Relaxed surfaces of Sb8Se3 (R-3m)

Miller indices refer to the conventional cell with roughly a = 4.3 Å, c = 63.7 Å. A slab's termination, or an adsorbate's site, needn't be the most stable one. Unless it was free, the lattice is the bulk crystal's, which may come from another functional.

A (0001) slab (8 Sb and 3 Se atoms), relaxed in r2SCAN+rVV10 with the first 5 atoms held:
11
Lattice="4.2076 0 0 -2.1038 3.6439 0 0 0 32.7803" pbc="T T F"
Sb 0 0 12.7
Sb 2.104 1.215 15.144
Sb 0 2.429 16.706
Se 0 0 19.175
Sb 2.104 1.215 20.642
Sb 0 0 7.202
Sb 2.104 1.215 8.759
Sb 0 2.429 11.151
Se 0 2.429 22.385
Sb 0 0 24.221
Se 2.104 1.215 25.644

A (01-18) slab (64 Sb and 24 Se atoms), relaxed in r2SCAN+rVV10 with the first 30 atoms held:
88
Lattice="8.4152 0 0 0 23.1112 0 0 0 27.5046" pbc="T T F"
Sb 2.104 12.946 11.801
Sb 6.311 12.946 11.801
Sb 0 10.218 11.875
Sb 4.208 10.218 11.875
Sb 2.104 8.297 12.323
Sb 6.311 8.297 12.323
Sb 0 5.569 12.398
Sb 4.208 5.569 12.398
Sb 2.104 3.641 12.843
Sb 6.311 3.641 12.843
Se 0 0.89 12.907
Se 4.208 0.89 12.907
Sb 2.104 22.159 13.392
Sb 6.311 22.159 13.392
Se 0 20.047 13.752
Se 4.208 20.047 13.752
Sb 2.104 17.935 14.112
Sb 6.311 17.935 14.112
Se 0 16.093 14.597
Se 4.208 16.093 14.597
Sb 2.104 13.342 14.661
Sb 6.311 13.342 14.661
Sb 0 11.414 15.107
Sb 4.208 11.414 15.107
Sb 2.104 8.686 15.181
Sb 6.311 8.686 15.181
Sb 0 6.765 15.63
Sb 4.208 6.765 15.63
Sb 2.104 4.037 15.704
Sb 6.311 4.037 15.704
Se 0 0.304 7.353
Sb 1.946 21.551 7.632
Sb 6.469 21.551 7.632
Se 0 19.744 7.878
Se 4.208 19.515 8.032
Sb 2.089 16.851 8.346
Sb 6.326 16.851 8.346
Sb 0 14.883 8.585
Sb 4.208 14.914 8.557
Sb 2.102 12.144 8.883
Sb 6.313 12.144 8.883
Sb 0 10.228 8.977
Sb 4.208 10.231 8.976
Sb 2.103 7.449 9.361
Sb 6.312 7.449 9.361
Sb 0 5.54 9.504
Sb 4.208 5.542 9.502
Se 2.152 2.645 9.863
Se 6.263 2.645 9.863
Sb 0 0.922 10.093
Sb 4.208 0.944 10.13
Se 2.054 21.749 10.484
Se 6.361 21.749 10.484
Sb 4.208 19.631 10.581
Se 2.104 17.704 10.883
Se 6.312 17.704 10.883
Sb 0 19.738 10.851
Sb 0 14.913 11.443
Sb 4.208 14.92 11.431
Sb 0 2.063 16.074
Sb 4.208 2.07 16.062
Se 2.104 22.39 16.621
Se 6.311 22.39 16.621
Sb 4.208 20.356 16.653
Sb 0 20.464 16.924
Se 2.153 18.345 17.021
Se 6.262 18.345 17.021
Sb 0 16.039 17.375
Sb 4.208 16.061 17.412
Se 2.056 14.338 17.641
Se 6.359 14.338 17.641
Sb 0 11.441 18.003
Sb 4.208 11.443 18
Sb 2.104 9.535 18.143
Sb 6.311 9.535 18.143
Sb 0 6.752 18.529
Sb 4.208 6.755 18.528
Sb 2.106 4.839 18.622
Sb 6.31 4.839 18.622
Sb 0 2.069 18.947
Sb 4.208 2.1 18.919
Sb 2.119 0.132 19.159
Sb 6.296 0.132 19.159
Se 0 20.579 19.473
Se 4.208 20.35 19.627
Sb 2.262 18.543 19.872
Sb 6.154 18.543 19.872
Se 4.208 16.679 20.151

A (0001) slab (8 Sb and 3 Se atoms), relaxed in r2SCAN+rVV10 with the first 5 atoms held:
11
Lattice="4.2076 0 0 -2.1038 3.6439 0 0 0 32.8051" pbc="T T F"
Sb 0 0 12.7
Se 2.104 1.215 15.169
Sb 0 2.429 16.637
Se 0 0 18.402
Sb 2.104 1.215 20.167
Sb 0 0 7.173
Sb 2.104 1.215 8.728
Sb 0 2.429 11.148
Se 0 2.429 21.624
Sb 0 0 24.148
Sb 2.104 1.215 25.712

A (0 1 -1 11) slab (64 Sb and 24 Se atoms), relaxed in r2SCAN+rVV10 with the first 22 atoms held:
88
Lattice="4.2076 0 0 0 49.7282 0 0 0 26.5723" pbc="T T F"
Se 2.104 9.315 13.286
Se 0 34.179 13.286
Sb 2.104 14.02 13.403
Sb 0 38.884 13.403
Sb 0 7.425 13.522
Sb 2.104 18.697 13.503
Sb 2.104 32.289 13.522
Sb 0 43.561 13.503
Se 2.104 5.283 13.598
Sb 0 12.05 13.589
Sb 2.104 23.381 13.607
Se 0 30.147 13.598
Sb 2.104 36.914 13.589
Sb 0 48.245 13.607
Sb 0 3.142 13.674
Sb 0 16.734 13.692
Sb 2.104 28.006 13.674
Sb 2.104 41.598 13.692
Sb 0 21.411 13.792
Sb 2.104 46.275 13.792
Se 2.104 1.252 13.909
Se 0 26.116 13.909
Se 2.104 11.381 7.054
Sb 0 43.273 7.317
Sb 2.104 18.517 7.362
Sb 2.104 32.37 7.391
Sb 2.104 36.849 7.419
Se 0 38.587 7.421
Sb 0 48.056 7.44
Sb 0 16.603 7.534
Sb 2.104 23.246 7.546
Se 0 34.484 7.491
Sb 2.104 41.351 7.537
Sb 2.104 1.125 7.618
Sb 0 21.329 7.555
Sb 2.104 27.924 7.619
Se 0 30.55 7.594
Sb 2.104 46.099 7.569
Sb 0 3.166 7.653
Se 2.104 5.574 7.708
Sb 0 25.961 7.682
Sb 0 7.997 7.843
Sb 0 12.9 8.223
Sb 2.104 9.665 9.018
Sb 0 34.609 10.128
Se 2.104 36.529 10.077
Se 2.104 28.506 10.233
Se 2.104 32.511 10.166
Sb 0 43.746 10.204
Se 0 3.332 10.251
Sb 2.104 5.369 10.271
Se 0 11.597 10.348
Sb 2.104 18.943 10.277
Sb 0 48.46 10.297
Sb 2.104 0.708 10.409
Se 0 7.365 10.397
Sb 2.104 14.342 10.355
Sb 0 16.327 10.445
Sb 0 20.906 10.42
Sb 0 30.385 10.362
Sb 0 39.121 10.392
Sb 2.104 41.085 10.441
Sb 2.104 45.703 10.401
Sb 2.104 23.626 10.502
Sb 0 25.614 10.531
Sb 2.104 9.747 15.957
Sb 0 34.627 16.094
Se 0 7.36 16.165
Se 2.104 32.122 16.227
Se 0 48.878 16.229
Se 0 3.126 16.31
Se 2.104 28.212 16.281
Sb 0 39.302 16.341
Sb 0 11.699 16.382
Sb 2.104 14.379 16.406
Sb 2.104 19.115 16.449
Sb 0 30.266 16.414
Sb 2.104 36.556 16.403
Sb 0 43.985 16.392
Sb 2.104 1.076 16.495
Sb 0 16.274 16.573
Se 2.104 24.082 16.578
Sb 0 25.802 16.57
Sb 2.104 41.196 16.592
Sb 2.104 45.918 16.633
Sb 0 21.036 16.659
Sb 2.104 5.54 16.925
Se 2.104 5.916 19.258

A (01-15) slab (24 Sb and 9 Se atoms), relaxed in r2SCAN+rVV10 with the first 13 atoms held:
33
Lattice="4.2076 0 0 2.1038 21.831 0 0 0 24.4524" pbc="T T F"
Sb 2.104 0.408 10.312
Sb 2.104 10.272 10.64
Se 2.104 19.53 10.792
Sb 4.208 8.435 11.372
Sb 4.208 17.782 11.551
Sb 2.104 5.749 11.859
Se 2.104 15.749 12.226
Sb 4.208 3.918 12.593
Sb 4.208 13.715 12.902
Sb 2.104 1.232 13.08
Se 2.104 11.968 13.66
Sb 2.104 21.225 13.812
Sb 4.208 9.259 14.14
Sb 4.208 11.832 7.406
Se 4.208 20.591 7.581
Sb 2.104 9.883 7.804
Sb 2.104 19.013 8.149
Sb 4.208 7.13 8.607
Sb 2.104 5.263 8.96
Se 4.208 16.759 9.16
Sb 2.104 14.751 9.429
Sb 4.208 2.253 9.733
Se 4.208 12.864 9.813
Se 4.208 18.633 14.639
Sb 2.104 7.414 14.719
Sb 2.104 16.747 15.023
Se 4.208 14.739 15.292
Sb 4.208 4.404 15.493
Sb 2.104 2.537 15.846
Sb 2.104 12.484 16.304
Sb 2.104 21.615 16.648
Se 4.208 10.906 16.872
Sb 4.208 19.666 17.046
